Relaxed structures from a DFT study of Co(CO)4 adsorbed on Co/Si-terminated CoSi(100) precovered with 20.5 Co per nm²

They can include metastable forms and reference structures, such as a clean host or a free molecule. Learned potentials proposed many of the starting structures, and made any amorphous part.

A slab (C4Co73O4Si48, net moment 37.5 μB), relaxed in rev-vdW-DF2 with the first 48 atoms held:
129
Lattice="12.4992 0 0 -3.1248 9.3744 0 0 0 27.5" pbc="T T F"
Co 0 2.219 6
Co 6.25 2.219 6
Co 3.125 5.344 6
Co 9.374 5.344 6
Co 0 8.469 6
Co 6.25 8.469 6
Si 0.983 0 6.055
Si 7.232 0 6.055
Si 4.107 3.125 6.055
Si 10.357 3.125 6.055
Si 0.983 6.25 6.055
Si 7.232 6.25 6.055
Si 4.687 0.58 6.874
Si 10.937 0.58 6.874
Co 2.468 1.562 6.929
Co 8.718 1.562 6.929
Si 1.562 3.704 6.874
Si 7.812 3.704 6.874
Co -0.657 4.687 6.929
Co 5.593 4.687 6.929
Si -1.562 6.829 6.874
Si 4.687 6.829 6.874
Co 2.468 7.812 6.929
Co 8.718 7.812 6.929
Co 4.687 2.468 8.21
Co 10.937 2.468 8.21
Co 1.562 5.593 8.21
Co 7.812 5.593 8.21
Co -1.562 8.718 8.21
Co 4.687 8.718 8.21
Si 0.58 1.562 8.264
Si 6.829 1.562 8.264
Si 3.704 4.687 8.264
Si 9.954 4.687 8.264
Si 0.58 7.812 8.264
Si 6.829 7.812 8.264
Co 5.344 0 9.138
Co 11.594 0 9.138
Si 3.125 0.983 9.084
Si 9.374 0.983 9.084
Co 2.219 3.125 9.138
Co 8.469 3.125 9.138
Si 0 4.107 9.084
Si 6.25 4.107 9.084
Co -0.906 6.25 9.138
Co 5.344 6.25 9.138
Si 3.125 7.232 9.084
Si 9.374 7.232 9.084
Co 0.001 2.213 10.424
Co 6.255 2.215 10.424
Co 3.135 5.338 10.413
Co 9.382 5.345 10.426
Co 0.011 8.466 10.421
Co 6.244 8.464 10.421
Si 0.992 -0.001 10.469
Si 4.117 3.114 10.468
Si 10.366 3.132 10.48
Si 0.992 6.25 10.463
Si 7.241 6.253 10.472
Si 4.108 9.373 10.479
Si 4.677 0.564 11.309
Si 10.915 0.585 11.286
Co 8.721 1.565 11.342
Si 1.544 3.679 11.304
Si 7.808 3.703 11.298
Co 5.614 4.682 11.337
Si -1.57 6.819 11.307
Si 4.669 6.823 11.3
Co 8.726 7.81 11.346
Co 2.482 1.552 11.353
Co -0.647 4.687 11.359
Co 2.479 7.803 11.353
Co 4.711 2.457 12.605
Co 10.967 2.481 12.615
Co 1.609 5.569 12.559
Co 7.84 5.599 12.608
Co -1.52 8.712 12.582
Co 4.68 8.71 12.621
Si 0.606 1.507 12.714
Si 6.848 1.512 12.71
Si 3.735 4.619 12.653
Si 9.996 4.659 12.729
Si 0.618 7.748 12.729
Si 6.837 7.765 12.691
Co 11.475 0.015 13.466
Si 9.383 1.037 13.544
Co 2.179 3.12 13.519
Co 8.427 3.147 13.512
Si 6.287 4.16 13.546
Co -0.97 6.305 13.539
Co 5.292 6.255 13.503
Co 2.155 9.358 13.52
Si 3.151 1.028 13.597
Si 0.041 4.211 13.638
Si 3.139 7.27 13.642
Si 9.402 7.306 13.582
Co 0.1 2.263 14.793
Co 6.338 2.269 14.802
Co 3.262 5.253 14.75
Co 9.441 5.379 14.815
Co 1.092 6.18 14.849
Co 6.268 8.48 14.788
Co 0.889 0.005 14.855
Co 0.082 8.503 14.858
Co 4.065 3.015 15.007
Co 10.364 3.159 15.002
Co 7.181 6.203 15.003
Co 4.018 9.316 15.027
Co 10.889 0.86 15.637
Co 8.609 1.643 15.595
Co 5.509 4.712 15.619
Co 8.501 7.96 15.606
Co 4.809 0.788 15.749
Co 2.411 1.568 15.742
Co 1.609 3.86 15.75
Co 7.853 3.919 15.719
Co -0.765 4.936 15.709
Co 4.67 7.004 15.692
Co -1.703 7.165 15.767
Co 2.339 7.889 15.834
C -1.161 8.861 16.396
Co 0.4 6.871 17.03
C 0.616 5.052 17.067
O 2.128 0.31 17.321
O 1.249 4.218 17.717
C 2.086 7.464 17.675
C -0.374 7.025 18.619
O 2.729 7.558 18.655
O -0.856 7.068 19.661

A slab (C4Co73O4Si48, net moment 38.3 μB), relaxed in rev-vdW-DF2 with the first 48 atoms held:
129
Lattice="12.4992 0 0 -3.1248 9.3744 0 0 0 27.5" pbc="T T F"
Co 0 2.219 6
Co 6.25 2.219 6
Co 3.125 5.344 6
Co 9.374 5.344 6
Co 0 8.469 6
Co 6.25 8.469 6
Si 0.983 0 6.055
Si 7.232 0 6.055
Si 4.107 3.125 6.055
Si 10.357 3.125 6.055
Si 0.983 6.25 6.055
Si 7.232 6.25 6.055
Si 4.687 0.58 6.874
Si 10.937 0.58 6.874
Co 2.468 1.562 6.929
Co 8.718 1.562 6.929
Si 1.562 3.704 6.874
Si 7.812 3.704 6.874
Co -0.657 4.687 6.929
Co 5.593 4.687 6.929
Si -1.562 6.829 6.874
Si 4.687 6.829 6.874
Co 2.468 7.812 6.929
Co 8.718 7.812 6.929
Co 4.687 2.468 8.21
Co 10.937 2.468 8.21
Co 1.562 5.593 8.21
Co 7.812 5.593 8.21
Co -1.562 8.718 8.21
Co 4.687 8.718 8.21
Si 0.58 1.562 8.264
Si 6.829 1.562 8.264
Si 3.704 4.687 8.264
Si 9.954 4.687 8.264
Si 0.58 7.812 8.264
Si 6.829 7.812 8.264
Co 5.344 0 9.138
Co 11.594 0 9.138
Si 3.125 0.983 9.084
Si 9.374 0.983 9.084
Co 2.219 3.125 9.138
Co 8.469 3.125 9.138
Si 0 4.107 9.084
Si 6.25 4.107 9.084
Co -0.906 6.25 9.138
Co 5.344 6.25 9.138
Si 3.125 7.232 9.084
Si 9.374 7.232 9.084
Co 0.003 2.217 10.428
Co 6.256 2.212 10.422
Co 3.128 5.338 10.417
Co 9.379 5.337 10.427
Co 0 8.461 10.42
Co 6.257 8.469 10.424
Si 0.988 0.001 10.471
Si 7.243 0.001 10.473
Si 4.114 3.121 10.469
Si 10.365 3.122 10.485
Si 0.989 6.247 10.466
Si 7.242 6.249 10.474
Si 4.671 0.571 11.293
Si 10.93 0.577 11.311
Co 2.475 1.557 11.339
Si 1.549 3.694 11.304
Si 7.803 3.694 11.298
Co 5.603 4.679 11.341
Si -1.578 6.821 11.304
Si 4.678 6.822 11.291
Co 2.48 7.807 11.338
Co 8.729 7.809 11.348
Co 8.738 1.554 11.355
Co -0.649 4.689 11.354
Co 4.707 2.459 12.598
Co 10.964 2.471 12.635
Co 1.586 5.596 12.594
Co 7.829 5.582 12.607
Co -1.535 8.722 12.605
Co 4.711 8.708 12.605
Si 0.611 1.512 12.727
Si 6.857 1.502 12.697
Si 3.721 4.639 12.684
Si 9.985 4.635 12.717
Si 0.6 7.761 12.684
Si 6.861 7.768 12.707
Co 11.542 0.017 13.524
Co 2.163 3.132 13.515
Co 8.409 3.116 13.502
Co -0.959 6.278 13.534
Co 5.28 6.253 13.494
Co 2.155 9.371 13.497
Si 3.137 1.014 13.569
Si 9.432 1.028 13.603
Si 6.264 4.135 13.562
Si 0.034 4.196 13.574
Si 3.15 7.274 13.555
Si 9.426 7.314 13.576
Co 6.345 2.201 14.805
Co 0.088 2.341 14.819
Co 3.185 5.357 14.782
Co 9.431 5.387 14.768
Co 0.057 8.439 14.778
Co 6.322 8.456 14.805
Co 4.114 3.084 14.922
Co 10.21 3.075 15.047
Co 7.153 6.107 14.971
Co 0.941 6.157 15.002
Co 4.047 9.286 14.974
Co -2.161 9.352 15.014
Co 5.433 4.762 15.65
Co 2.339 7.85 15.633
Co 8.512 7.768 15.603
Co 4.729 0.745 15.693
Co 8.592 1.525 15.66
Co 2.494 1.679 15.7
Co 7.782 3.895 15.685
Co -0.789 4.801 15.674
Co 4.674 7.032 15.709
Co 11.001 0.737 15.795
Co 1.626 3.928 15.788
Co -1.545 6.996 15.816
C 11.607 2.409 16.524
C -2.824 8.96 16.727
O 11.065 3.457 17.032
Co 0.578 1.365 17.12
O 9.793 7.811 17.293
C 2.458 1.906 17.528
O 3.101 2.163 18.481
C 0.215 1.396 18.842
O -0.028 1.401 19.965

A slab (C4Co73O4Si48, net moment 37.1 μB), relaxed in rev-vdW-DF2 with the first 48 atoms held:
129
Lattice="12.4992 0 0 -3.1248 9.3744 0 0 0 27.5" pbc="T T F"
Co 0 2.219 6
Co 6.25 2.219 6
Co 3.125 5.344 6
Co 9.374 5.344 6
Co 0 8.469 6
Co 6.25 8.469 6
Si 0.983 0 6.055
Si 7.232 0 6.055
Si 4.107 3.125 6.055
Si 10.357 3.125 6.055
Si 0.983 6.25 6.055
Si 7.232 6.25 6.055
Si 4.687 0.58 6.874
Si 10.937 0.58 6.874
Co 2.468 1.562 6.929
Co 8.718 1.562 6.929
Si 1.562 3.704 6.874
Si 7.812 3.704 6.874
Co -0.657 4.687 6.929
Co 5.593 4.687 6.929
Si -1.562 6.829 6.874
Si 4.687 6.829 6.874
Co 2.468 7.812 6.929
Co 8.718 7.812 6.929
Co 4.687 2.468 8.21
Co 10.937 2.468 8.21
Co 1.562 5.593 8.21
Co 7.812 5.593 8.21
Co -1.562 8.718 8.21
Co 4.687 8.718 8.21
Si 0.58 1.562 8.264
Si 6.829 1.562 8.264
Si 3.704 4.687 8.264
Si 9.954 4.687 8.264
Si 0.58 7.812 8.264
Si 6.829 7.812 8.264
Co 5.344 0 9.138
Co 11.594 0 9.138
Si 3.125 0.983 9.084
Si 9.374 0.983 9.084
Co 2.219 3.125 9.138
Co 8.469 3.125 9.138
Si 0 4.107 9.084
Si 6.25 4.107 9.084
Co -0.906 6.25 9.138
Co 5.344 6.25 9.138
Si 3.125 7.232 9.084
Si 9.374 7.232 9.084
Co 0.011 2.221 10.421
Co 6.253 2.211 10.421
Co 3.129 5.335 10.424
Co 9.371 5.342 10.422
Co 0.003 8.463 10.42
Co 6.255 8.465 10.425
Si 0.995 0.004 10.472
Si 4.116 3.122 10.475
Si 10.366 3.132 10.466
Si 0.991 6.246 10.476
Si 7.232 6.249 10.478
Si 4.115 9.361 10.469
Si 4.671 0.56 11.307
Si 10.934 0.579 11.291
Co 8.736 1.558 11.335
Si 1.559 3.696 11.313
Si 7.79 3.698 11.299
Co -0.647 4.687 11.347
Si -1.58 6.831 11.288
Si 4.674 6.81 11.303
Co 8.721 7.815 11.346
Co 2.492 1.557 11.351
Co 5.602 4.676 11.354
Co 2.485 7.794 11.351
Co 4.725 2.459 12.601
Co 10.97 2.482 12.594
Co 1.584 5.593 12.613
Co 7.803 5.586 12.614
Co -1.532 8.722 12.604
Co 4.712 8.698 12.606
Si 0.631 1.527 12.684
Si 6.854 1.488 12.654
Si 3.735 4.627 12.732
Si 9.961 4.65 12.691
Si 0.601 7.765 12.704
Si 6.85 7.758 12.72
Co 11.565 0.032 13.504
Si 9.418 1.057 13.527
Co 8.42 3.142 13.495
Co 2.175 3.163 13.526
Co 5.276 6.227 13.495
Co -1.003 6.267 13.486
Si 9.39 7.292 13.546
Co 2.172 9.345 13.489
Si 3.163 1.079 13.65
Si -0.001 4.166 13.578
Si 3.146 7.252 13.61
Si 6.255 4.155 13.652
Co 6.388 2.139 14.735
Co 0.05 2.18 14.751
Co 9.368 5.373 14.773
Co 0.102 8.499 14.812
Co 6.373 8.578 14.792
Co 3.109 5.317 14.851
Co 0.879 6.27 14.944
Co 1.002 0.007 14.988
Co 4.203 2.982 14.973
Co 10.326 3.098 14.98
Co 7.116 6.217 15.018
Co 4.063 9.297 14.957
Co 8.634 1.626 15.588
Co 8.606 7.904 15.595
Co 4.777 0.649 15.722
Co 10.981 0.81 15.732
Co 2.315 1.804 15.727
Co 7.747 3.918 15.669
Co 1.234 4.032 15.66
Co -0.922 4.887 15.652
Co -1.619 7.114 15.664
Co 4.826 7.132 15.669
Co 5.4 4.791 15.801
Co 2.439 7.764 15.782
C 3.74 5.655 16.633
C 3.959 2.227 16.824
Co 3.193 3.913 17.061
O 3.534 6.798 17.218
O 4.635 1.427 17.509
C 1.258 3.791 17.478
O 0.605 3.612 18.44
C 3.587 4.051 18.771
O 3.844 4.144 19.887

A slab (C4Co73O4Si48, net moment 37.7 μB), relaxed in rev-vdW-DF2 with the first 48 atoms held:
129
Lattice="12.4992 0 0 -3.1248 9.3744 0 0 0 27.5" pbc="T T F"
Co 0 2.219 6
Co 6.25 2.219 6
Co 3.125 5.344 6
Co 9.374 5.344 6
Co 0 8.469 6
Co 6.25 8.469 6
Si 0.983 0 6.055
Si 7.232 0 6.055
Si 4.107 3.125 6.055
Si 10.357 3.125 6.055
Si 0.983 6.25 6.055
Si 7.232 6.25 6.055
Si 4.687 0.58 6.874
Si 10.937 0.58 6.874
Co 2.468 1.562 6.929
Co 8.718 1.562 6.929
Si 1.562 3.704 6.874
Si 7.812 3.704 6.874
Co -0.657 4.687 6.929
Co 5.593 4.687 6.929
Si -1.562 6.829 6.874
Si 4.687 6.829 6.874
Co 2.468 7.812 6.929
Co 8.718 7.812 6.929
Co 4.687 2.468 8.21
Co 10.937 2.468 8.21
Co 1.562 5.593 8.21
Co 7.812 5.593 8.21
Co -1.562 8.718 8.21
Co 4.687 8.718 8.21
Si 0.58 1.562 8.264
Si 6.829 1.562 8.264
Si 3.704 4.687 8.264
Si 9.954 4.687 8.264
Si 0.58 7.812 8.264
Si 6.829 7.812 8.264
Co 5.344 0 9.138
Co 11.594 0 9.138
Si 3.125 0.983 9.084
Si 9.374 0.983 9.084
Co 2.219 3.125 9.138
Co 8.469 3.125 9.138
Si 0 4.107 9.084
Si 6.25 4.107 9.084
Co -0.906 6.25 9.138
Co 5.344 6.25 9.138
Si 3.125 7.232 9.084
Si 9.374 7.232 9.084
Co 0.002 2.212 10.424
Co 6.255 2.217 10.423
Co 3.131 5.337 10.422
Co 9.378 5.343 10.426
Co 0.004 8.462 10.421
Co 6.254 8.467 10.425
Si 7.24 0.001 10.475
Si 4.116 3.123 10.472
Si 10.363 3.124 10.471
Si 0.99 6.246 10.471
Si 7.241 6.254 10.475
Si -2.135 9.371 10.468
Si 4.678 0.57 11.293
Si 10.925 0.574 11.307
Co 2.48 1.554 11.343
Si 1.552 3.693 11.295
Si 7.803 3.7 11.301
Co -0.644 4.679 11.339
Co 5.606 4.682 11.347
Si -1.576 6.816 11.308
Si 4.676 6.823 11.295
Co 2.477 7.804 11.346
Co 8.73 1.558 11.352
Co 8.727 7.82 11.357
Co 4.709 2.457 12.606
Co 10.961 2.473 12.609
Co 1.591 5.582 12.601
Co 7.837 5.601 12.611
Co -1.534 8.717 12.598
Co 4.706 8.711 12.608
Si 0.602 1.506 12.694
Si 6.857 1.515 12.713
Si 3.733 4.628 12.704
Si 9.983 4.639 12.712
Si 0.596 7.758 12.7
Si 6.859 7.778 12.706
Co 11.537 0.037 13.548
Co 2.168 3.111 13.501
Co 8.403 3.138 13.501
Si 0.024 4.117 13.544
Co -0.952 6.243 13.507
Co 5.287 6.253 13.498
Co 2.154 9.37 13.498
Si 3.157 1.005 13.558
Si 9.426 1.063 13.59
Si 6.292 4.143 13.56
Si 3.148 7.263 13.564
Si 9.411 7.34 13.594
Co 0.062 2.17 14.795
Co 6.33 2.234 14.819
Co 3.244 5.344 14.818
Co 9.4 5.439 14.755
Co 0.049 8.447 14.816
Co 6.319 8.493 14.783
Co 0.994 6.21 14.918
Co 4.072 3.061 14.983
Co 10.333 3.201 14.986
Co 7.162 6.205 14.965
Co -2.163 9.253 15.002
Co 4.039 9.256 14.978
Co 2.364 1.583 15.62
Co 8.516 1.551 15.599
Co 5.556 4.698 15.637
Co 4.694 0.774 15.696
Co 1.681 3.84 15.705
Co -0.51 4.722 15.692
Co 4.706 7.023 15.696
Co 2.343 7.873 15.653
Co 8.525 7.968 15.709
Co 10.891 0.834 15.836
Co 7.923 3.889 15.79
Co -1.592 6.923 15.808
C 9.556 2.941 16.677
C 9.479 6.536 17.031
Co 10.024 4.726 17.097
O 9.717 1.781 17.25
C -0.524 4.542 17.522
O 8.714 7.294 17.62
O 0.111 4.42 18.502
C 9.528 4.555 18.779
O 9.199 4.432 19.873

A slab (C4Co73O4Si48, net moment 37.1 μB), relaxed in rev-vdW-DF2 with the first 48 atoms held:
129
Lattice="12.4992 0 0 -3.1248 9.3744 0 0 0 27.5" pbc="T T F"
Co 0 2.219 6
Co 6.25 2.219 6
Co 3.125 5.344 6
Co 9.374 5.344 6
Co 0 8.469 6
Co 6.25 8.469 6
Si 0.983 0 6.055
Si 7.232 0 6.055
Si 4.107 3.125 6.055
Si 10.357 3.125 6.055
Si 0.983 6.25 6.055
Si 7.232 6.25 6.055
Si 4.687 0.58 6.874
Si 10.937 0.58 6.874
Co 2.468 1.562 6.929
Co 8.718 1.562 6.929
Si 1.562 3.704 6.874
Si 7.812 3.704 6.874
Co -0.657 4.687 6.929
Co 5.593 4.687 6.929
Si -1.562 6.829 6.874
Si 4.687 6.829 6.874
Co 2.468 7.812 6.929
Co 8.718 7.812 6.929
Co 4.687 2.468 8.21
Co 10.937 2.468 8.21
Co 1.562 5.593 8.21
Co 7.812 5.593 8.21
Co -1.562 8.718 8.21
Co 4.687 8.718 8.21
Si 0.58 1.562 8.264
Si 6.829 1.562 8.264
Si 3.704 4.687 8.264
Si 9.954 4.687 8.264
Si 0.58 7.812 8.264
Si 6.829 7.812 8.264
Co 5.344 0 9.138
Co 11.594 0 9.138
Si 3.125 0.983 9.084
Si 9.374 0.983 9.084
Co 2.219 3.125 9.138
Co 8.469 3.125 9.138
Si 0 4.107 9.084
Si 6.25 4.107 9.084
Co -0.906 6.25 9.138
Co 5.344 6.25 9.138
Si 3.125 7.232 9.084
Si 9.374 7.232 9.084
Co 0.005 2.215 10.425
Co 6.253 2.213 10.42
Co 3.135 5.346 10.421
Co 9.377 5.336 10.421
Co -0.004 8.466 10.421
Co 6.254 8.46 10.424
Si 0.982 -0.001 10.478
Si 4.12 3.128 10.472
Si 10.365 3.111 10.469
Si 7.24 6.247 10.475
Si 0.991 6.256 10.466
Si 4.116 9.37 10.476
Si 4.67 0.581 11.288
Si 10.923 0.56 11.303
Co 2.471 1.565 11.346
Si 1.559 3.703 11.291
Si 7.795 3.684 11.307
Co -0.639 4.682 11.335
Si -1.584 6.823 11.299
Si 4.684 6.821 11.313
Co 2.477 7.812 11.347
Co 8.734 1.544 11.351
Co 5.617 4.681 11.351
Co 8.727 7.801 11.354
Co 10.962 2.448 12.606
Co 4.718 2.472 12.604
Co 1.595 5.606 12.594
Co 7.85 5.583 12.601
Co -1.571 8.71 12.614
Co 4.709 8.717 12.613
Si 0.6 1.508 12.72
Si 6.85 1.515 12.704
Si 9.979 4.613 12.654
Si 3.756 4.651 12.683
Si 0.586 7.774 12.69
Si 6.859 7.752 12.732
Co 5.247 0.017 13.486
Si 3.141 1.042 13.546
Co 8.421 3.095 13.489
Co 2.19 3.156 13.504
Si 0.043 4.181 13.527
Co -0.955 6.266 13.495
Co 5.3 6.287 13.526
Co 8.401 9.352 13.496
Si 9.395 1.002 13.611
Si 6.288 4.204 13.65
Si 3.123 7.29 13.577
Si 9.379 7.28 13.652
Co 9.513 5.263 14.735
Co 0.123 2.328 14.792
Co 6.351 2.25 14.813
Co 3.175 5.304 14.75
Co -0.007 8.497 14.773
Co 7.128 0.021 14.943
Co 6.234 8.442 14.851
Co 10.313 3.046 14.957
Co 4.127 3.131 14.988
Co 7.328 6.106 14.972
Co 0.952 6.222 14.98
Co -2.259 9.341 15.019
Co 2.356 1.653 15.595
Co -0.74 4.75 15.588
Co 4.631 0.864 15.663
Co 11.076 0.881 15.67
Co 7.902 3.774 15.722
Co 1.607 3.933 15.732
Co 5.44 4.929 15.728
Co -1.627 7.042 15.669
Co 4.359 7.157 15.657
Co 2.203 8.011 15.651
Co 8.688 1.513 15.782
Co 8.524 7.915 15.802
C 6.863 8.778 16.634
C 7.089 5.354 16.824
Co 6.316 7.035 17.061
O 9.783 0.547 17.219
O 7.765 4.555 17.509
C 4.381 6.885 17.47
O 3.728 6.683 18.428
C 6.699 7.177 18.773
O 6.948 7.272 19.89
